Relaxed surfaces of Ba2Pd6Si (R-3m)

Miller indices refer to the conventional cell with roughly a = 6.2 Å, c = 17.3 Å. A slab's termination, or an adsorbate's site, needn't be the most stable one. Unless it was free, the lattice is the bulk crystal's, which may come from another functional.

A (10-11) slab (6 Ba, 18 Pd and 3 Si atoms), relaxed in r2SCAN:
27
Lattice="5.9924 0 0 -2.9962 5.9671 0 0 0 28.4174" pbc="T T F"
Ba 0 4.394 7.552
Pd 1.451 1.406 7.998
Pd 4.541 1.406 7.998
Pd 2.996 3.688 8.436
Si 2.996 5.947 9.261
Pd 0 2.195 10.39
Ba 2.996 1.471 10.63
Pd -1.431 4.557 10.561
Pd 1.431 4.557 10.561
Ba 2.996 5.933 12.847
Pd 1.505 2.936 12.877
Pd 4.488 2.936 12.877
Pd 0 5.286 13.111
Si 2.996 1.504 14.209
Pd 2.996 3.69 15.306
Pd 1.505 0.073 15.54
Pd 4.488 0.073 15.54
Ba 0 3.043 15.57
Ba 2.996 1.538 17.787
Pd -1.565 4.419 17.856
Pd 1.565 4.419 17.856
Pd 0 0.814 18.027
Si 0 3.029 19.156
Pd 0 5.288 19.982
Pd 1.451 1.603 20.419
Pd 4.541 1.603 20.419
Ba 2.996 4.582 20.865
